Relaxed structures: Fm-3m Rb2PbCl6(110) on Pn-3m Cu2O(110)

1 cell of Rb2PbCl6(110) on 3 of Cu2O(110), with [1-10] along [1-11]; the film is strained by +2.4% and +2.4% in the plane and −1.2% along its normal. The learned potential PET-MAD placed the film on the substrate, for up to three pairs of terminations. DFT then relaxed up to 6 Å on each side of the interface, with the rest of the substrate held and the rest of the film rigid, and the same atoms of each slab alone.

The interface (42 Cl, 96 Cu, 48 O, 7 Pb and 14 Rb atoms), relaxed in r2SCAN+rVV10:
207
Lattice="4.2398 5.996 0 -8.4796 5.996 0 0 0 64" pbc="T T F"
Cu -2.422 3.002 7.767
Cu 1.818 3.002 7.767
Cu -2.422 8.998 7.767
O -4.191 3.002 8.42
O 0.049 3.002 8.42
O -6.235 6.001 8.45
O -1.995 6.001 8.45
O 2.245 6.001 8.45
O -4.191 8.998 8.42
Cu -0.877 1.411 8.578
Cu -5.115 4.595 8.583
Cu -0.875 4.595 8.583
Cu -5.117 7.407 8.578
Cu -0.877 7.407 8.578
Cu -5.115 10.591 8.583
Cu -7.337 6.001 9.896
Cu -3.097 6.001 9.896
Cu 1.143 6.001 9.896
Cu -3.316 2.997 10.083
Cu 0.923 2.997 10.083
Cu -3.316 8.993 10.083
Cu -1 1.518 11.44
Cu -5.236 4.486 11.434
Cu -0.996 4.486 11.434
O -8.429 6.001 11.396
O -4.189 6.001 11.396
O 0.05 6.001 11.396
Cu -5.24 7.514 11.44
Cu -1 7.514 11.44
Cu -5.236 10.482 11.434
O -2.087 3.004 11.463
O -6.327 9 11.463
O -2.087 9 11.463
Cu -3.18 2.998 12.918
Cu 1.06 2.998 12.918
Cu -7.42 5.996 12.918
Cu -3.18 5.996 12.918
Cu 1.06 5.996 12.918
Cu -3.18 8.994 12.918
Cu -1.06 1.499 14.418
O -4.24 2.998 14.418
O 0 2.998 14.418
Cu -5.3 4.497 14.418
Cu -1.06 4.497 14.418
Cu 3.18 4.497 14.418
O -6.36 5.996 14.418
O -2.12 5.996 14.418
O 2.12 5.996 14.418
Cu -5.3 7.495 14.418
Cu -1.06 7.495 14.418
O -4.24 8.994 14.418
Cu -3.18 2.998 15.916
Cu 1.06 2.998 15.916
Cu -7.42 5.996 15.916
Cu -3.18 5.996 15.916
Cu 1.06 5.996 15.916
Cu -3.18 8.994 15.916
O 0 0 17.415
Cu -1.06 1.499 17.415
O -2.12 2.998 17.415
O 2.12 2.998 17.415
Cu -5.3 4.497 17.415
Cu -1.06 4.497 17.415
Cu 3.18 4.497 17.415
O -4.24 5.996 17.415
O 0 5.996 17.415
Cu -5.3 7.495 17.415
Cu -1.06 7.495 17.415
O -2.12 8.994 17.415
Cu -3.18 2.998 18.914
Cu 1.06 2.998 18.914
Cu -7.42 5.996 18.914
Cu -3.18 5.996 18.914
Cu 1.06 5.996 18.914
Cu -3.18 8.994 18.914
Cu -1.06 1.499 20.413
O -4.24 2.998 20.413
O 0 2.998 20.413
Cu -5.3 4.497 20.413
Cu -1.06 4.497 20.413
Cu 3.18 4.497 20.413
O -6.36 5.996 20.413
O -2.12 5.996 20.413
O 2.12 5.996 20.413
Cu -5.3 7.495 20.413
Cu -1.06 7.495 20.413
O -4.24 8.994 20.413
Cu -3.18 2.998 21.912
Cu 1.06 2.998 21.912
Cu -7.42 5.996 21.912
Cu -3.18 5.996 21.912
Cu 1.06 5.996 21.912
Cu -3.18 8.994 21.912
O 0 0 23.411
Cu -1.06 1.499 23.411
O -2.12 2.998 23.411
O 2.12 2.998 23.411
Cu -5.3 4.497 23.411
Cu -1.06 4.497 23.411
Cu 3.18 4.497 23.411
O -4.24 5.996 23.411
O 0 5.996 23.411
Cu -5.3 7.495 23.411
Cu -1.06 7.495 23.411
O -2.12 8.994 23.411
Cu -3.18 2.998 24.91
Cu 1.06 2.998 24.91
Cu -7.42 5.996 24.91
Cu -3.18 5.996 24.91
Cu 1.06 5.996 24.91
Cu -3.18 8.994 24.91
O -2.043 5.971 26.334
Cu -1.077 1.497 26.441
O -4.235 2.995 26.391
O 0.034 2.963 26.425
Cu -5.286 4.5 26.382
Cu -1.007 4.465 26.399
Cu 3.191 4.519 26.404
O -6.306 6.024 26.354
O 2.088 5.999 26.418
Cu -5.248 7.529 26.386
Cu -1.027 7.487 26.38
O -4.192 9.034 26.431
Cu -7.517 6.052 27.739
Cu -3.141 5.953 27.801
Cu 1.091 2.955 27.938
Cu -3.193 3.092 27.906
Cu -3.107 8.937 27.933
Cu 1.103 5.98 27.98
O 4.021 6.067 29.149
Cu -5.305 4.378 29.175
Cu 3.084 4.477 29.211
O -4.28 5.933 29.22
Cu -5.337 7.449 29.184
Cu -1.241 1.643 29.329
Cu -1.055 4.596 29.318
Cu -0.995 7.39 29.343
O -2.186 3.21 29.375
O -6.337 8.941 29.405
O -2.053 8.862 29.397
O 0.152 5.949 29.541
Cu -7.275 5.846 30.296
Cu -2.966 6.051 30.532
Cu 1.173 5.194 31.009
Cl 2.28 7.161 31.587
Cl -5.933 5.59 31.885
Cl -1.985 6.252 32.408
Cl 1.669 3.778 32.62
Pb -4.333 8.267 32.708
Rb -4.001 3.306 33.236
Rb 0.193 0.679 33.844
Cl -2.923 9.611 34.49
Cl -5.216 7.102 34.883
Cl -1.1 3.592 35.012
Cl 1.044 6.605 35.048
Cl -4.301 3.682 36.691
Pb -2.241 2.191 36.835
Rb -2.316 6.777 36.804
Rb 1.997 3.706 36.905
Cl -0.149 0.699 37.002
Cl -1.229 3.697 38.595
Cl -5.446 6.737 38.582
Cl 0.916 6.736 38.596
Cl -3.346 9.688 38.58
Rb -0.144 0.712 40.361
Rb -4.411 3.731 40.362
Cl 2.005 3.701 40.36
Cl -2.318 6.739 40.361
Pb -4.398 8.215 40.359
Cl -1.226 3.692 42.121
Cl -5.443 6.736 42.137
Cl 0.914 6.737 42.123
Cl -3.349 9.693 42.136
Cl -0.198 0.743 43.903
Pb -2.278 2.219 43.901
Cl -4.354 3.701 43.901
Rb 1.949 3.731 43.903
Rb -2.264 6.708 43.903
Cl -1.229 3.697 45.678
Cl -5.446 6.737 45.664
Cl 0.916 6.736 45.678
Cl -3.346 9.688 45.663
Rb -0.144 0.712 47.444
Rb -4.411 3.731 47.445
Cl 2.005 3.701 47.443
Cl -2.318 6.739 47.444
Pb -4.398 8.215 47.442
Cl -1.226 3.692 49.204
Cl -5.443 6.736 49.22
Cl 0.914 6.737 49.206
Cl -3.349 9.693 49.219
Cl -0.198 0.742 50.945
Cl -4.352 3.698 50.948
Pb -2.277 2.219 50.987
Rb 1.965 3.72 50.966
Rb -2.279 6.718 50.969
Cl -5.421 6.769 52.695
Cl -3.368 9.65 52.699
Cl -1.248 3.661 52.824
Cl 0.94 6.771 52.827
Rb 0.062 0.561 54.295
Rb -4.614 3.879 54.305
Cl 2.011 3.692 54.451
Cl -2.329 6.745 54.455
Pb -4.398 8.216 54.568
Cl -5.493 6.669 56.217
Cl -3.301 9.767 56.21

The strained slab of Fm-3m Rb2PbCl6(110) alone (42 Cl, 7 Pb and 14 Rb atoms), relaxed in r2SCAN+rVV10:
63
Lattice="4.2398 5.996 0 -8.4796 5.996 0 0 0 38.4" pbc="T T F"
Cl -5.485 6.655 6.896
Cl -3.292 9.764 6.886
Pb -4.387 8.215 8.533
Cl 2.017 3.683 8.664
Cl -2.311 6.75 8.668
Rb 0.084 0.56 8.809
Rb -4.623 3.882 8.803
Cl -1.239 3.665 10.306
Cl 0.95 6.76 10.307
Cl -5.404 6.775 10.422
Cl -3.366 9.663 10.414
Pb -2.268 2.218 12.123
Rb 1.972 3.721 12.131
Rb -2.268 6.723 12.13
Cl -0.19 0.747 12.169
Cl -4.345 3.688 12.162
Cl -1.223 3.697 13.9
Cl -5.44 6.737 13.886
Cl 0.923 6.736 13.9
Cl -3.34 9.688 13.885
Rb -0.138 0.712 15.666
Rb -4.404 3.731 15.666
Cl 2.011 3.701 15.664
Cl -2.312 6.739 15.666
Pb -4.392 8.215 15.664
Cl -1.22 3.692 17.426
Cl -5.437 6.736 17.442
Cl 0.92 6.737 17.428
Cl -3.343 9.693 17.441
Cl -0.192 0.744 19.207
Pb -2.272 2.219 19.205
Cl -4.348 3.701 19.206
Rb 1.955 3.731 19.208
Rb -2.258 6.708 19.207
Cl -1.223 3.697 20.982
Cl -5.44 6.737 20.969
Cl 0.923 6.736 20.983
Cl -3.34 9.688 20.967
Rb -0.138 0.712 22.749
Rb -4.404 3.731 22.749
Cl 2.011 3.701 22.747
Cl -2.312 6.739 22.748
Pb -4.392 8.215 22.747
Cl -1.22 3.692 24.509
Cl -5.437 6.736 24.524
Cl 0.92 6.737 24.51
Cl -3.343 9.693 24.524
Cl -0.192 0.742 26.25
Pb -2.27 2.219 26.291
Cl -4.346 3.698 26.253
Rb 1.971 3.72 26.27
Rb -2.273 6.718 26.274
Cl -5.415 6.769 28
Cl -3.362 9.65 28.003
Cl -1.242 3.661 28.128
Cl 0.946 6.771 28.131
Rb 0.068 0.562 29.6
Rb -4.608 3.879 29.61
Cl 2.017 3.692 29.755
Cl -2.323 6.746 29.76
Pb -4.392 8.216 29.872
Cl -5.487 6.669 31.521
Cl -3.295 9.768 31.515
